Relaxed surfaces of MgGeP2 (P-4m2)

Miller indices refer to the conventional cell with roughly a = 3.9 Å, c = 5.9 Å. A slab's termination, or an adsorbate's site, needn't be the most stable one. Unless it was free, the lattice is the bulk crystal's, which may come from another functional.

A (101) slab (5 Ge, 5 Mg and 10 P atoms), relaxed in r2SCAN with the first 4 atoms held:
20
Lattice="3.8495 0 0 0 7.0671 0 0 0 28.1026" pbc="T T F"
Mg 0 2.873 13.617
Ge 1.925 6.407 13.617
P 0 0.486 14.361
P 1.925 4.212 14.486
Ge 1.925 3.613 6.926
Mg 0 0.175 7.515
P 0 4.815 7.725
P 1.925 1.543 8.122
Mg 0 5.02 10.244
Ge 1.925 1.475 10.446
P 0 2.668 11.155
P 1.925 6.327 11.282
Ge 1.925 4.208 16.758
Mg 0 0.679 16.877
P 1.925 2.098 17.619
P 0 5.237 17.78
Ge 1.925 2.825 19.803
P 0 4.383 19.834
Mg 0 6.972 20.65
P 1.925 1.242 21.386

A (210) slab (14 Ge, 14 Mg and 28 P atoms), relaxed in r2SCAN:
56
Lattice="8.6078 0 0 0 11.8532 0 0 0 26.371" pbc="T T F"
P 2.485 11.051 7.346
P 4.02 7.654 7.844
P 3.652 0.967 7.905
Ge 6.166 8.205 7.855
Mg 0.217 11.532 8.148
Mg 8.147 6.36 8.223
P 6.977 4.283 8.657
P 6.875 10.208 8.897
Ge 2.774 9.288 8.972
Ge 2.54 2.34 9.337
Mg 5.155 5.801 9.492
P 0.98 7.794 9.627
Mg 5.212 0.069 9.684
P 0.474 1.569 9.771
P 3.389 4.194 10.496
Ge 7.598 3.226 10.574
Ge 7.791 8.929 10.675
P 3.61 10.373 10.817
Mg 1.717 5.966 11.295
P 5.989 1.701 11.416
P 6.015 7.478 11.382
Mg 1.708 0.015 11.469
Ge 4.249 2.954 12.336
P 0.009 4.392 12.306
Ge 4.381 8.878 12.391
P 0.003 10.294 12.39
P 2.613 7.5 13.136
Mg 6.85 0.08 13.164
P 2.551 1.574 13.235
Mg 6.922 6.006 13.207
Ge 0.784 2.951 13.98
P 5.162 4.367 13.981
Ge 0.916 8.88 14.035
P 5.155 10.319 14.065
Mg 3.457 5.942 14.902
P 7.758 1.552 14.989
P 7.783 7.627 14.955
Mg 3.448 0.039 15.076
P 1.555 4.446 15.554
Ge 5.982 3.002 15.696
Ge 6.174 9.153 15.797
P 1.775 10.121 15.875
P 4.69 7.496 16.6
P 4.184 1.867 16.744
Mg 8.561 5.995 16.687
Mg 0.009 11.728 16.879
Ge 2.624 8.267 17.034
Ge 2.391 3.362 17.399
P 6.897 4.281 17.474
P 6.796 10.21 17.714
Mg 5.625 0.433 18.148
Mg 4.947 5.605 18.223
P 1.144 1.727 18.527
Ge 7.607 2.278 18.516
P 1.512 6.893 18.466
P 2.679 5.124 19.025

A (102) slab (14 Ge, 14 Mg and 28 P atoms), relaxed in r2SCAN with the first 24 atoms held:
56
Lattice="7.6991 0 0 0 9.716 0 0 0 29.5831" pbc="T T F"
P 1.925 1.538 11.947
P 5.774 1.538 11.947
Ge 1.925 3.898 11.856
Ge 5.774 3.898 11.856
P 0 4.732 12.94
P 3.85 4.732 12.94
Mg 0 7.23 13.03
Mg 3.85 7.23 13.03
Ge 1.925 0.847 14.204
Ge 5.774 0.847 14.204
P 1.925 8.204 14.295
P 5.774 8.204 14.295
P 0 1.681 15.288
P 3.85 1.681 15.288
Mg 0 4.18 15.379
Mg 3.85 4.18 15.379
P 1.925 5.153 16.643
P 5.774 5.153 16.643
Ge 1.925 7.513 16.553
Ge 5.774 7.513 16.553
P 0 8.347 17.636
P 3.85 8.347 17.636
Mg 0 1.129 17.727
Mg 3.85 1.129 17.727
Ge 5.932 0.102 6.701
P 6.735 7.458 7.308
P 1.236 7.65 7.354
Ge 1.789 0.145 7.994
P 3.907 1.042 7.985
P 7.548 1.332 8.01
Mg 0.007 3.732 8.491
Mg 3.875 3.461 8.603
Ge 5.971 7.01 9.542
P 1.964 4.641 9.606
P 5.775 4.656 9.62
Ge 1.911 6.998 9.578
P 3.929 7.833 10.472
Mg 3.851 0.627 10.589
Mg 7.69 0.714 10.575
P 0.083 7.902 10.699
Ge 1.925 4.447 18.845
Ge 5.775 4.447 18.845
P 1.925 2.113 19.031
P 5.774 2.113 19.031
P 0 5.078 20.096
P 3.85 5.079 20.096
Mg 0 7.614 20.146
Mg 3.851 7.616 20.144
Mg 0 2.596 20.701
Mg 3.85 2.597 20.701
P 1.926 7.983 21.741
P 5.775 7.982 21.743
Ge 1.927 0.347 22.384
Ge 5.774 0.346 22.384
P 0.001 1.549 23.007
P 3.85 1.552 23.008

A (112) slab (7 Ge, 7 Mg and 14 P atoms), relaxed in r2SCAN:
28
Lattice="5.4441 0 0 0 8.0475 0 0 0 26.5027" pbc="T T F"
P 4.27 2.307 6.947
P 3.834 6.648 7.198
Mg 5.221 4.561 7.479
Ge 5.13 0.443 7.746
Mg 2.839 2.544 9.047
P 1.457 0.445 9.208
P 1.416 4.623 9.313
Ge 2.766 6.525 9.289
P 4.172 6.627 11.186
Mg 0.038 0.726 11.275
P 4.078 2.792 11.277
Ge 0.051 4.676 11.258
P 1.416 4.783 13.17
P 1.416 0.945 13.333
Ge 2.776 2.864 13.251
Mg 2.78 6.888 13.251
Ge 0.051 1.052 15.245
P 4.078 2.936 15.225
Mg 0.038 5.002 15.227
P 4.172 7.149 15.317
P 1.416 1.105 17.189
Ge 2.766 7.251 17.214
P 1.457 5.283 17.294
Mg 2.839 3.184 17.456
Ge 5.13 5.285 18.756
Mg 5.221 1.167 19.024
P 3.834 7.128 19.305
P 4.27 3.422 19.556
